Relaxed structures from a DFT study of these cases:
- a 2-atom Cu cluster on Si(100)-(2×1), with one NH2 and one H on each dimer, and every NH2 on the same side of the row
- a single Cu adatom on Si(100)-(2×1), with one NH2 and one H on each dimer, and every NH2 on the same side of the row
- a 3-atom Cu cluster on Si(100)-(2×1), with one NH2 and one H on each dimer, and every NH2 on the same side of the row
- a 4-atom Cu cluster on Si(100)-(2×1), with one NH2 and one H on each dimer, and every NH2 on the same side of the row
- a 5-atom Cu cluster on Si(100)-(2×1), with one NH2 and one H on each dimer, and every NH2 on the same side of the row
- a 6-atom Cu cluster on Si(100)-(2×1), with one NH2 and one H on each dimer, and every NH2 on the same side of the row

They can include metastable forms and reference structures, such as a clean host or a free molecule. Learned potentials proposed many of the starting structures, and made any amorphous part.

A slab (CuH28N4Si56, net moment 1 μB), relaxed in r2SCAN+rVV10 with the first 32 atoms held:
89
Lattice="10.8715 0 0 0 10.8715 0 0 0 29.7" pbc="T T F"
H 0.806 0.806 2.006
H 6.239 0.804 2
H 1.912 1.912 2.006
H 7.35 1.914 2
H 3.524 3.524 2.006
H 8.957 3.522 2
H 4.63 4.63 2.006
H 10.068 4.632 2
H 0.804 6.239 2
H 6.242 6.242 2.006
H 7.348 7.348 2.006
H 1.914 7.35 2
H 3.522 8.957 2
H 8.959 8.959 2.006
H 4.632 10.068 2
H 10.066 10.066 2.006
Si 0 0 2.928
Si 5.436 0 2.928
Si 2.718 2.718 2.928
Si 8.154 2.718 2.928
Si 0 5.436 2.928
Si 5.436 5.436 2.928
Si 2.718 8.154 2.928
Si 8.154 8.154 2.928
Si 4.077 1.359 4.287
Si 9.513 1.359 4.287
Si 1.359 4.077 4.287
Si 6.795 4.077 4.287
Si 4.077 6.795 4.287
Si 9.513 6.795 4.287
Si 1.359 9.513 4.287
Si 6.795 9.513 4.287
Si 8.139 0.015 5.648
Si 5.463 2.691 5.645
Si 10.852 2.74 5.64
Si 8.166 5.423 5.635
Si 0.025 8.129 5.648
Si 5.415 8.173 5.64
Si 2.731 10.858 5.633
Si 2.698 5.457 5.65
Si 1.358 1.359 6.915
Si 4.082 4.073 6.924
Si 6.793 6.797 6.919
Si 9.518 9.506 6.93
Si 6.799 1.354 7.077
Si 9.515 4.097 7.054
Si 1.361 6.794 7.088
Si 4.056 9.508 7.053
Si 2.713 2.718 8.237
Si 5.433 5.442 8.241
Si 8.157 8.141 8.245
Si 0.015 10.867 8.24
Si 8.199 2.718 8.482
Si 10.866 5.434 8.481
Si 2.723 8.158 8.484
Si 5.435 10.824 8.481
Si 9.617 1.294 9.728
Si 3.968 1.412 9.736
Si 1.436 4.01 9.714
Si 6.74 4.185 9.736
Si 4.176 6.751 9.722
Si 9.445 6.865 9.73
Si 6.892 9.45 9.735
Si 1.29 9.582 9.73
Cu 6.389 1.762 9.766
Si 3.198 4.995 10.94
Si 10.362 8.664 10.944
Si 2.195 0.494 10.976
Si 0.52 2.242 10.982
Si 4.897 3.254 10.972
Si 7.662 5.955 10.974
Si 5.961 7.678 10.986
Si 8.668 10.409 10.971
H 10.759 8.266 12.335
H 2.6 0.108 12.365
H 5.24 2.911 12.388
H 8.048 5.554 12.364
N 8.386 0.001 12.629
N 0.188 2.762 12.613
N 2.871 5.468 12.582
N 5.634 8.176 12.623
H 7.777 0.804 12.745
H 10.537 3.625 12.701
H 2.475 6.388 12.723
H 5.148 9.055 12.744
H 10.633 2.063 13.21
H 2.376 4.797 13.157
H 5.226 7.481 13.235
H 8.071 10.134 13.245

A slab (CuH28N4Si56, net moment 1 μB), relaxed in r2SCAN+rVV10 with the first 32 atoms held:
89
Lattice="10.8715 0 0 0 10.8715 0 0 0 29.7" pbc="T T F"
H 0.806 0.806 2.006
H 6.239 0.804 2
H 1.912 1.912 2.006
H 7.35 1.914 2
H 3.524 3.524 2.006
H 8.957 3.522 2
H 4.63 4.63 2.006
H 10.068 4.632 2
H 0.804 6.239 2
H 6.242 6.242 2.006
H 7.348 7.348 2.006
H 1.914 7.35 2
H 3.522 8.957 2
H 8.959 8.959 2.006
H 4.632 10.068 2
H 10.066 10.066 2.006
Si 0 0 2.928
Si 5.436 0 2.928
Si 2.718 2.718 2.928
Si 8.154 2.718 2.928
Si 0 5.436 2.928
Si 5.436 5.436 2.928
Si 2.718 8.154 2.928
Si 8.154 8.154 2.928
Si 4.077 1.359 4.287
Si 9.513 1.359 4.287
Si 1.359 4.077 4.287
Si 6.795 4.077 4.287
Si 4.077 6.795 4.287
Si 9.513 6.795 4.287
Si 1.359 9.513 4.287
Si 6.795 9.513 4.287
Si 8.134 0.025 5.645
Si 5.455 2.703 5.643
Si 8.179 5.404 5.638
Si 0.03 8.131 5.643
Si 5.415 8.167 5.641
Si 2.729 10.857 5.636
Si 10.859 2.737 5.659
Si 2.699 5.454 5.655
Si 1.382 1.369 6.94
Si 4.08 4.075 6.937
Si 6.791 6.772 6.904
Si 9.53 9.522 6.911
Si 4.061 9.513 7.046
Si 6.795 1.373 7.063
Si 9.514 4.084 7.088
Si 1.363 6.8 7.086
Si 0.013 0.008 8.249
Si 8.183 8.117 8.189
Si 2.756 2.708 8.286
Si 5.433 5.443 8.259
Si 5.416 0.018 8.426
Si 8.142 2.731 8.489
Si 0.007 5.443 8.491
Si 2.716 8.172 8.485
Si 6.849 9.425 9.604
Si 9.612 1.333 9.718
Si 1.46 4.03 9.725
Si 4.156 6.755 9.735
Si 9.448 6.881 9.731
Si 4.074 1.392 9.844
Si 6.719 4.164 9.754
Si 1.284 9.599 9.75
Si 8.596 10.405 10.823
Cu 6.074 0.671 10.889
Si 7.646 5.973 10.948
Si 5.962 7.706 10.948
Si 2.212 0.507 10.987
Si 0.543 2.253 10.98
Si 4.937 3.272 11.014
Si 3.22 4.996 10.983
Si 10.336 8.699 10.962
N 7.614 0.143 12.215
H 2.525 0.116 12.402
H 5.301 3.002 12.444
H 8.018 5.615 12.357
H 10.678 8.334 12.375
N 0.258 2.748 12.633
N 2.838 5.486 12.613
N 5.682 8.295 12.581
H 4.95 8.994 12.648
H 2.429 6.403 12.718
H 8.036 0.834 12.828
H 10.471 3.499 12.79
H 7.206 10.265 12.776
H 2.3 4.818 13.152
H 0.137 2.031 13.333
H 5.487 7.573 13.264

A slab (CuH28N4Si56, net moment 1 μB), relaxed in r2SCAN+rVV10 with the first 32 atoms held:
89
Lattice="10.8715 0 0 0 10.8715 0 0 0 29.7" pbc="T T F"
H 0.806 0.806 2.006
H 6.239 0.804 2
H 1.912 1.912 2.006
H 7.35 1.914 2
H 3.524 3.524 2.006
H 8.957 3.522 2
H 4.63 4.63 2.006
H 10.068 4.632 2
H 0.804 6.239 2
H 6.242 6.242 2.006
H 7.348 7.348 2.006
H 1.914 7.35 2
H 3.522 8.957 2
H 8.959 8.959 2.006
H 4.632 10.068 2
H 10.066 10.066 2.006
Si 0 0 2.928
Si 5.436 0 2.928
Si 2.718 2.718 2.928
Si 8.154 2.718 2.928
Si 0 5.436 2.928
Si 5.436 5.436 2.928
Si 2.718 8.154 2.928
Si 8.154 8.154 2.928
Si 4.077 1.359 4.287
Si 9.513 1.359 4.287
Si 1.359 4.077 4.287
Si 6.795 4.077 4.287
Si 4.077 6.795 4.287
Si 9.513 6.795 4.287
Si 1.359 9.513 4.287
Si 6.795 9.513 4.287
Si 8.141 0.017 5.633
Si 5.458 2.7 5.637
Si 10.846 2.744 5.649
Si 8.173 5.416 5.648
Si 2.701 5.45 5.634
Si 0.019 8.133 5.636
Si 5.407 8.183 5.644
Si 2.733 10.856 5.646
Si 1.354 1.364 6.931
Si 4.078 4.076 6.92
Si 6.788 6.801 6.925
Si 9.517 9.514 6.919
Si 6.82 1.372 7.056
Si 9.509 4.08 7.09
Si 1.347 6.772 7.057
Si 4.071 9.517 7.084
Si 10.864 0 8.247
Si 2.721 2.725 8.242
Si 5.44 5.426 8.241
Si 8.168 8.148 8.235
Si 5.448 0.042 8.479
Si 8.161 2.71 8.485
Si 0.01 5.428 8.481
Si 2.68 8.14 8.487
Si 9.608 1.3 9.743
Si 4.008 1.442 9.736
Si 1.45 4.01 9.733
Si 6.716 4.133 9.724
Si 9.459 6.873 9.722
Cu 4.534 9.072 9.707
Si 6.938 9.47 9.739
Si 1.276 9.583 9.738
Si 4.147 6.68 9.753
Si 2.223 0.496 10.944
Si 7.673 5.919 10.914
Si 0.531 2.236 10.98
Si 4.923 3.23 10.959
Si 3.213 4.934 11.015
Si 5.997 7.649 11.017
Si 10.358 8.664 10.96
Si 8.695 10.411 11.011
H 2.599 0.122 12.345
H 5.323 2.836 12.349
H 8.028 5.563 12.327
H 10.75 8.266 12.351
N 8.358 0.032 12.646
N 0.225 2.748 12.622
N 2.875 5.432 12.648
H 10.573 3.608 12.729
N 5.776 8.077 12.691
H 7.863 0.908 12.756
H 2.432 6.333 12.764
H 5.129 8.833 12.879
H 10.702 2.047 13.237
H 2.399 4.749 13.226
H 7.927 10.204 13.238
H 5.578 7.309 13.32

A slab (CuH28N4Si56, net moment 1 μB), relaxed in r2SCAN+rVV10 with the first 32 atoms held:
89
Lattice="10.8715 0 0 0 10.8715 0 0 0 29.7" pbc="T T F"
H 0.806 0.806 2.006
H 6.239 0.804 2
H 1.912 1.912 2.006
H 7.35 1.914 2
H 3.524 3.524 2.006
H 8.957 3.522 2
H 4.63 4.63 2.006
H 10.068 4.632 2
H 0.804 6.239 2
H 6.242 6.242 2.006
H 7.348 7.348 2.006
H 1.914 7.35 2
H 3.522 8.957 2
H 8.959 8.959 2.006
H 4.632 10.068 2
H 10.066 10.066 2.006
Si 0 0 2.928
Si 5.436 0 2.928
Si 2.718 2.718 2.928
Si 8.154 2.718 2.928
Si 0 5.436 2.928
Si 5.436 5.436 2.928
Si 2.718 8.154 2.928
Si 8.154 8.154 2.928
Si 4.077 1.359 4.287
Si 9.513 1.359 4.287
Si 1.359 4.077 4.287
Si 6.795 4.077 4.287
Si 4.077 6.795 4.287
Si 9.513 6.795 4.287
Si 1.359 9.513 4.287
Si 6.795 9.513 4.287
Si 8.139 0.016 5.645
Si 5.464 2.69 5.643
Si 10.852 2.741 5.638
Si 8.167 5.424 5.633
Si 2.697 5.457 5.649
Si 0.025 8.129 5.647
Si 5.413 8.174 5.639
Si 2.731 10.857 5.632
Si 1.358 1.361 6.919
Si 4.084 4.072 6.925
Si 6.793 6.799 6.922
Si 9.518 9.508 6.931
Si 6.798 1.354 7.081
Si 9.521 4.102 7.055
Si 1.36 6.794 7.09
Si 4.05 9.502 7.056
Si 2.714 2.719 8.237
Si 5.433 5.444 8.24
Si 8.157 8.145 8.246
Si 0.013 10.87 8.243
Si 8.199 2.721 8.48
Si 10.868 5.435 8.48
Si 2.719 8.155 8.484
Si 5.432 10.823 8.481
Si 9.615 1.295 9.736
Si 3.957 1.411 9.743
Cu 6.371 1.781 9.718
Si 1.433 4.005 9.718
Si 6.74 4.194 9.741
Si 4.173 6.747 9.728
Si 9.444 6.867 9.735
Si 6.887 9.441 9.743
Si 1.286 9.583 9.735
Si 3.197 4.989 10.946
Si 10.361 8.663 10.948
Si 2.184 0.493 10.98
Si 0.519 2.241 10.986
Si 4.894 3.255 10.977
Si 7.66 5.963 10.977
Si 5.957 7.673 10.991
Si 8.672 10.399 10.976
H 10.752 8.274 12.342
H 2.59 0.112 12.37
H 5.24 2.913 12.393
H 8.044 5.559 12.368
N 8.392 0.01 12.629
N 0.198 2.77 12.617
N 2.877 5.464 12.589
N 5.636 8.179 12.628
H 7.826 0.842 12.75
H 10.561 3.641 12.705
H 2.503 6.393 12.732
H 5.15 9.058 12.743
H 10.645 2.081 13.226
H 2.372 4.801 13.164
H 5.229 7.487 13.245
H 8.043 10.158 13.246

A slab (CuH28N4Si56), relaxed in PBEsol with the first 32 atoms held:
89
Lattice="10.8715 0 0 0 10.8715 0 0 0 29.7" pbc="T T F"
H 0.806 0.806 2.006
H 6.239 0.804 2
H 1.912 1.912 2.006
H 7.35 1.914 2
H 3.524 3.524 2.006
H 8.957 3.522 2
H 4.63 4.63 2.006
H 10.068 4.632 2
H 0.804 6.239 2
H 6.242 6.242 2.006
H 7.348 7.348 2.006
H 1.914 7.35 2
H 3.522 8.957 2
H 8.959 8.959 2.006
H 4.632 10.068 2
H 10.066 10.066 2.006
Si 0 0 2.928
Si 5.436 0 2.928
Si 2.718 2.718 2.928
Si 8.154 2.718 2.928
Si 0 5.436 2.928
Si 5.436 5.436 2.928
Si 2.718 8.154 2.928
Si 8.154 8.154 2.928
Si 4.077 1.359 4.287
Si 9.513 1.359 4.287
Si 1.359 4.077 4.287
Si 6.795 4.077 4.287
Si 4.077 6.795 4.287
Si 9.513 6.795 4.287
Si 1.359 9.513 4.287
Si 6.795 9.513 4.287
Si 2.716 0.001 5.642
Si 8.145 0.012 5.625
Si 5.459 2.697 5.628
Si 10.843 2.747 5.643
Si 2.706 5.447 5.625
Si 8.17 5.42 5.648
Si 0.019 8.133 5.629
Si 5.416 8.175 5.636
Si 1.344 1.372 6.934
Si 4.075 4.066 6.906
Si 6.785 6.802 6.932
Si 9.521 9.513 6.911
Si 6.843 1.389 7.037
Si 1.33 6.751 7.036
Si 4.07 9.52 7.047
Si 9.509 4.08 7.081
Si 2.722 2.726 8.22
Si 5.433 5.409 8.21
Si 8.176 8.154 8.213
Si 10.862 10.868 8.224
Si 5.48 0.074 8.444
Si 2.653 8.107 8.446
Si 8.172 2.712 8.475
Si 0.008 5.419 8.472
Cu 4.727 8.884 9.325
Si 9.627 1.305 9.724
Si 4.017 1.455 9.701
Si 1.458 4.006 9.717
Si 6.712 4.131 9.698
Si 4.129 6.634 9.725
Si 9.465 6.88 9.697
Si 6.99 9.498 9.729
Si 1.272 9.576 9.7
Si 7.653 5.942 10.846
Si 2.229 0.493 10.879
Si 0.556 2.221 10.938
Si 4.933 3.223 10.928
Si 10.374 8.656 10.927
Si 3.218 4.897 10.999
Si 5.991 7.657 10.951
Si 8.75 10.419 10.998
H 2.618 0.106 12.286
H 5.346 2.811 12.322
H 7.972 5.62 12.288
H 10.784 8.244 12.321
N 8.412 0.017 12.643
N 0.265 2.694 12.599
N 2.904 5.402 12.642
N 5.66 8.122 12.602
H 10.616 3.565 12.723
H 2.371 6.269 12.742
H 5.153 9.001 12.73
H 7.895 0.889 12.763
H 10.72 1.972 13.193
H 2.478 4.681 13.231
H 5.225 7.396 13.179
H 8 10.165 13.238

A slab (CuH28N4Si56, net moment 1 μB), relaxed in rev-vdW-DF2 with the first 32 atoms held:
89
Lattice="10.8715 0 0 0 10.8715 0 0 0 29.7" pbc="T T F"
H 0.806 0.806 2.006
H 6.239 0.804 2
H 1.912 1.912 2.006
H 7.35 1.914 2
H 3.524 3.524 2.006
H 8.957 3.522 2
H 4.63 4.63 2.006
H 10.068 4.632 2
H 0.804 6.239 2
H 6.242 6.242 2.006
H 7.348 7.348 2.006
H 1.914 7.35 2
H 3.522 8.957 2
H 8.959 8.959 2.006
H 4.632 10.068 2
H 10.066 10.066 2.006
Si 0 0 2.928
Si 5.436 0 2.928
Si 2.718 2.718 2.928
Si 8.154 2.718 2.928
Si 0 5.436 2.928
Si 5.436 5.436 2.928
Si 2.718 8.154 2.928
Si 8.154 8.154 2.928
Si 4.077 1.359 4.287
Si 9.513 1.359 4.287
Si 1.359 4.077 4.287
Si 6.795 4.077 4.287
Si 4.077 6.795 4.287
Si 9.513 6.795 4.287
Si 1.359 9.513 4.287
Si 6.795 9.513 4.287
Si 8.143 0.013 5.642
Si 5.456 2.701 5.647
Si 2.705 5.448 5.643
Si 0.018 8.134 5.646
Si 10.847 2.742 5.659
Si 8.172 5.416 5.66
Si 5.407 8.183 5.658
Si 2.734 10.854 5.655
Si 4.08 4.077 6.943
Si 6.787 6.8 6.947
Si 9.514 9.51 6.942
Si 1.355 1.361 6.951
Si 6.821 1.371 7.067
Si 9.51 4.079 7.108
Si 1.349 6.772 7.068
Si 4.071 9.517 7.107
Si 2.724 2.72 8.272
Si 5.441 5.43 8.278
Si 8.163 8.144 8.271
Si 10.867 10.867 8.277
Si 5.457 0.037 8.501
Si 8.162 2.704 8.508
Si 0.016 5.427 8.505
Si 2.686 8.129 8.509
Si 9.61 1.301 9.779
Si 4.016 1.435 9.772
Si 1.454 4.013 9.77
Si 6.722 4.126 9.759
Si 4.157 6.692 9.802
Si 9.467 6.867 9.757
Si 6.934 9.466 9.786
Si 1.284 9.575 9.773
Cu 4.478 9.129 9.851
Si 2.229 0.49 10.988
Si 0.529 2.241 11.024
Si 4.931 3.221 11.008
Si 7.702 5.89 10.969
Si 10.368 8.656 11.009
Si 3.218 4.936 11.06
Si 6.022 7.634 11.075
Si 8.698 10.411 11.057
H 2.608 0.114 12.399
H 5.342 2.818 12.403
H 8.086 5.505 12.379
H 10.77 8.248 12.405
N 8.359 0.034 12.703
N 0.213 2.761 12.674
N 2.875 5.43 12.705
H 7.859 0.918 12.815
H 10.562 3.632 12.779
H 2.43 6.341 12.826
N 5.812 8.07 12.764
H 5.181 8.852 12.949
H 10.678 2.055 13.292
H 2.394 4.739 13.286
H 7.924 10.198 13.299
H 5.577 7.299 13.394

A slab (Cu2H28N4Si56), relaxed in r2SCAN+rVV10 with the first 32 atoms held:
90
Lattice="10.8715 0 0 0 10.8715 0 0 0 29.7" pbc="T T F"
H 0.806 0.806 2.006
H 6.239 0.804 2
H 1.912 1.912 2.006
H 7.35 1.914 2
H 3.524 3.524 2.006
H 8.957 3.522 2
H 4.63 4.63 2.006
H 10.068 4.632 2
H 0.804 6.239 2
H 6.242 6.242 2.006
H 7.348 7.348 2.006
H 1.914 7.35 2
H 3.522 8.957 2
H 8.959 8.959 2.006
H 4.632 10.068 2
H 10.066 10.066 2.006
Si 0 0 2.928
Si 5.436 0 2.928
Si 2.718 2.718 2.928
Si 8.154 2.718 2.928
Si 0 5.436 2.928
Si 5.436 5.436 2.928
Si 2.718 8.154 2.928
Si 8.154 8.154 2.928
Si 4.077 1.359 4.287
Si 9.513 1.359 4.287
Si 1.359 4.077 4.287
Si 6.795 4.077 4.287
Si 4.077 6.795 4.287
Si 9.513 6.795 4.287
Si 1.359 9.513 4.287
Si 6.795 9.513 4.287
Si 8.138 0.013 5.636
Si 5.451 2.699 5.639
Si 10.855 2.737 5.644
Si 8.176 5.421 5.641
Si 2.698 5.454 5.648
Si 0.017 8.132 5.648
Si 5.416 8.176 5.646
Si 2.736 10.857 5.649
Si 1.353 1.358 6.936
Si 4.081 4.079 6.931
Si 6.797 6.796 6.925
Si 9.522 9.525 6.932
Si 6.8 1.357 7.045
Si 9.51 4.076 7.061
Si 1.347 6.783 7.077
Si 4.08 9.519 7.076
Si 8.158 8.158 8.245
Si 10.849 0.028 8.273
Si 2.717 2.721 8.254
Si 5.459 5.425 8.252
Si 8.157 2.705 8.436
Si 5.456 0.011 8.466
Si 10.869 5.409 8.487
Si 2.715 8.147 8.453
Si 4.03 1.432 9.717
Si 6.754 4.095 9.739
Si 4.156 6.734 9.693
Si 9.451 6.861 9.72
Si 6.869 9.454 9.734
Si 1.298 9.576 9.691
Si 9.549 1.359 9.793
Si 1.442 4.013 9.763
Si 2.253 0.471 10.909
Si 7.619 5.998 10.913
Si 10.396 8.646 10.922
Si 8.693 10.344 10.947
Si 0.562 2.183 10.976
Si 4.929 3.225 10.953
Si 3.255 4.964 10.962
Si 5.9 7.696 10.962
Cu 8.022 3.783 11.709
Cu 9.11 1.781 12.131
H 2.62 0.089 12.316
H 8.009 5.487 12.336
H 10.76 8.288 12.335
H 5.254 2.859 12.37
N 3.006 5.479 12.616
N 5.527 8.173 12.6
N 0.236 2.398 12.72
H 4.961 9.01 12.677
N 8.383 10.777 12.664
H 2.359 6.244 12.763
H 7.409 10.84 12.933
H 0.072 3.335 13.06
H 5.093 7.446 13.158
H 2.833 4.758 13.302
H 8.861 10.197 13.342
H 0.845 1.895 13.354

A slab (Cu2H28N4Si56), relaxed in r2SCAN+rVV10 with the first 32 atoms held:
90
Lattice="10.8715 0 0 0 10.8715 0 0 0 29.7" pbc="T T F"
H 0.806 0.806 2.006
H 6.239 0.804 2
H 1.912 1.912 2.006
H 7.35 1.914 2
H 3.524 3.524 2.006
H 8.957 3.522 2
H 4.63 4.63 2.006
H 10.068 4.632 2
H 0.804 6.239 2
H 6.242 6.242 2.006
H 7.348 7.348 2.006
H 1.914 7.35 2
H 3.522 8.957 2
H 8.959 8.959 2.006
H 4.632 10.068 2
H 10.066 10.066 2.006
Si 0 0 2.928
Si 5.436 0 2.928
Si 2.718 2.718 2.928
Si 8.154 2.718 2.928
Si 0 5.436 2.928
Si 5.436 5.436 2.928
Si 2.718 8.154 2.928
Si 8.154 8.154 2.928
Si 4.077 1.359 4.287
Si 9.513 1.359 4.287
Si 1.359 4.077 4.287
Si 6.795 4.077 4.287
Si 4.077 6.795 4.287
Si 9.513 6.795 4.287
Si 1.359 9.513 4.287
Si 6.795 9.513 4.287
Si 8.132 0.022 5.645
Si 10.851 2.738 5.648
Si 2.703 5.453 5.645
Si 0.025 8.135 5.641
Si 5.421 8.17 5.642
Si 2.734 10.849 5.646
Si 5.453 2.707 5.651
Si 8.168 5.416 5.65
Si 1.353 1.351 6.931
Si 4.088 4.096 6.945
Si 6.77 6.776 6.938
Si 9.524 9.52 6.919
Si 6.791 1.36 7.075
Si 9.514 4.08 7.078
Si 1.373 6.804 7.064
Si 4.074 9.499 7.063
Si 2.726 2.709 8.234
Si 8.169 8.138 8.213
Si 10.864 0 8.271
Si 5.388 5.482 8.317
Si 8.15 2.718 8.472
Si 0.033 5.433 8.46
Si 2.736 8.142 8.48
Si 5.422 10.861 8.461
Si 9.583 1.312 9.746
Si 4.011 1.418 9.725
Si 1.46 4.019 9.71
Si 6.711 4.13 9.708
Si 9.455 6.839 9.698
Si 6.882 9.443 9.675
Si 1.34 9.582 9.742
Si 4.082 6.781 9.907
Si 4.939 3.197 10.946
Si 7.692 5.885 10.92
Si 6.059 7.643 10.941
Si 10.302 8.678 10.889
Si 2.204 0.538 10.961
Si 0.519 2.264 10.957
Si 3.219 4.891 11.041
Si 8.609 10.392 10.956
Cu 1.577 8.465 11.806
Cu 3.817 8.162 12.001
H 5.343 2.79 12.332
H 8.072 5.545 12.332
H 10.809 8.284 12.34
H 2.551 0.236 12.387
N 0.266 2.774 12.61
N 5.734 8.204 12.619
N 8.036 10.659 12.598
H 7.439 0.599 12.714
N 2.848 5.199 12.705
H 10.513 3.556 12.758
H 2.453 6.121 12.886
H 6.226 9.06 12.869
H 2.311 4.48 13.176
H 0.073 2.058 13.297
H 8.741 10.675 13.323
H 5.869 7.52 13.354

A slab (Cu2H28N4Si56), relaxed in r2SCAN+rVV10 with the first 32 atoms held:
90
Lattice="10.8715 0 0 0 10.8715 0 0 0 29.7" pbc="T T F"
H 0.806 0.806 2.006
H 6.239 0.804 2
H 1.912 1.912 2.006
H 7.35 1.914 2
H 3.524 3.524 2.006
H 8.957 3.522 2
H 4.63 4.63 2.006
H 10.068 4.632 2
H 0.804 6.239 2
H 6.242 6.242 2.006
H 7.348 7.348 2.006
H 1.914 7.35 2
H 3.522 8.957 2
H 8.959 8.959 2.006
H 4.632 10.068 2
H 10.066 10.066 2.006
Si 0 0 2.928
Si 5.436 0 2.928
Si 2.718 2.718 2.928
Si 8.154 2.718 2.928
Si 0 5.436 2.928
Si 5.436 5.436 2.928
Si 2.718 8.154 2.928
Si 8.154 8.154 2.928
Si 4.077 1.359 4.287
Si 9.513 1.359 4.287
Si 1.359 4.077 4.287
Si 6.795 4.077 4.287
Si 4.077 6.795 4.287
Si 9.513 6.795 4.287
Si 1.359 9.513 4.287
Si 6.795 9.513 4.287
Si 8.133 0.022 5.644
Si 5.454 2.706 5.647
Si 10.851 2.736 5.647
Si 8.169 5.415 5.648
Si 2.701 5.454 5.641
Si 0.024 8.136 5.638
Si 5.419 8.171 5.639
Si 2.736 10.848 5.642
Si 1.353 1.348 6.931
Si 4.089 4.097 6.939
Si 6.772 6.779 6.936
Si 9.525 9.522 6.922
Si 6.791 1.36 7.074
Si 9.512 4.077 7.079
Si 1.371 6.806 7.062
Si 4.073 9.499 7.063
Si 2.734 2.707 8.222
Si 8.17 8.138 8.211
Si 5.383 5.488 8.309
Si 0.001 10.865 8.276
Si 8.149 2.716 8.474
Si 0.029 5.436 8.453
Si 2.734 8.14 8.472
Si 5.423 10.862 8.456
Si 9.577 1.303 9.748
Si 3.998 1.409 9.721
Si 1.455 4.006 9.688
Si 6.706 4.137 9.708
Si 9.447 6.836 9.699
Si 6.881 9.441 9.673
Si 1.341 9.575 9.752
Si 4.075 6.769 9.893
Si 0.481 2.287 10.948
Si 4.936 3.188 10.932
Si 7.686 5.887 10.924
Si 6.052 7.638 10.925
Si 10.297 8.671 10.884
Si 2.183 0.554 10.954
Si 3.208 4.859 11.016
Si 8.609 10.384 10.959
Cu 1.567 8.413 11.809
Cu 3.799 8.056 12.02
H 5.328 2.801 12.33
H 8.049 5.557 12.339
H 10.789 8.275 12.337
H 2.555 0.237 12.371
N 0.027 2.936 12.488
N 5.723 8.184 12.614
N 8.059 10.656 12.607
H 7.513 0.627 12.747
N 2.708 5.024 12.688
H 6.156 9.075 12.848
H 0.705 3.563 12.91
H 2.342 5.952 12.91
H 10.475 2.339 13.183
H 5.952 7.518 13.343
H 8.764 10.605 13.331
H 3.402 4.773 13.38

A slab (Cu2H28N4Si56), relaxed in r2SCAN+rVV10 with the first 32 atoms held:
90
Lattice="10.8715 0 0 0 10.8715 0 0 0 29.7" pbc="T T F"
H 0.806 0.806 2.006
H 6.239 0.804 2
H 1.912 1.912 2.006
H 7.35 1.914 2
H 3.524 3.524 2.006
H 8.957 3.522 2
H 4.63 4.63 2.006
H 10.068 4.632 2
H 0.804 6.239 2
H 6.242 6.242 2.006
H 7.348 7.348 2.006
H 1.914 7.35 2
H 3.522 8.957 2
H 8.959 8.959 2.006
H 4.632 10.068 2
H 10.066 10.066 2.006
Si 0 0 2.928
Si 5.436 0 2.928
Si 2.718 2.718 2.928
Si 8.154 2.718 2.928
Si 0 5.436 2.928
Si 5.436 5.436 2.928
Si 2.718 8.154 2.928
Si 8.154 8.154 2.928
Si 4.077 1.359 4.287
Si 9.513 1.359 4.287
Si 1.359 4.077 4.287
Si 6.795 4.077 4.287
Si 4.077 6.795 4.287
Si 9.513 6.795 4.287
Si 1.359 9.513 4.287
Si 6.795 9.513 4.287
Si 8.135 0.021 5.646
Si 5.456 2.703 5.648
Si 10.851 2.74 5.644
Si 8.165 5.419 5.648
Si 2.701 5.453 5.639
Si 0.024 8.135 5.642
Si 5.417 8.171 5.642
Si 2.738 10.847 5.638
Si 1.354 1.347 6.919
Si 4.092 4.101 6.937
Si 6.776 6.786 6.941
Si 9.522 9.516 6.929
Si 6.79 1.356 7.077
Si 9.514 4.082 7.074
Si 1.374 6.8 7.064
Si 4.066 9.5 7.065
Si 2.732 2.705 8.213
Si 8.159 8.147 8.229
Si 5.384 5.49 8.308
Si 0.014 10.866 8.266
Si 8.155 2.72 8.465
Si 0.011 5.452 8.458
Si 2.731 8.137 8.476
Si 5.437 10.838 8.459
Si 9.578 1.294 9.726
Si 4.029 1.42 9.698
Si 1.432 3.995 9.679
Si 6.737 4.163 9.701
Si 9.461 6.876 9.72
Si 6.874 9.428 9.711
Si 1.296 9.534 9.757
Si 4.108 6.799 9.896
Si 2.191 0.582 10.894
Si 4.984 3.184 10.914
Si 3.237 4.823 10.93
Si 7.686 5.93 10.929
Si 0.475 2.272 10.957
Si 6.02 7.661 11.022
Si 10.323 8.682 10.965
Si 8.624 10.4 10.958
Cu 2.466 9.308 11.808
Cu 2.834 7.077 12.025
H 2.596 0.087 12.34
H 5.327 2.815 12.328
H 8.075 5.532 12.325
H 10.639 8.309 12.379
N 8.24 0.018 12.586
N 0.168 2.842 12.589
H 10.31 3.545 12.646
N 2.71 5.151 12.624
H 7.839 0.943 12.684
N 5.878 8.132 12.702
H 1.826 4.717 12.875
H 4.983 8.558 12.94
H 7.663 10.229 13.096
H 10.82 2.117 13.263
H 3.386 4.926 13.345
H 6.088 7.413 13.382
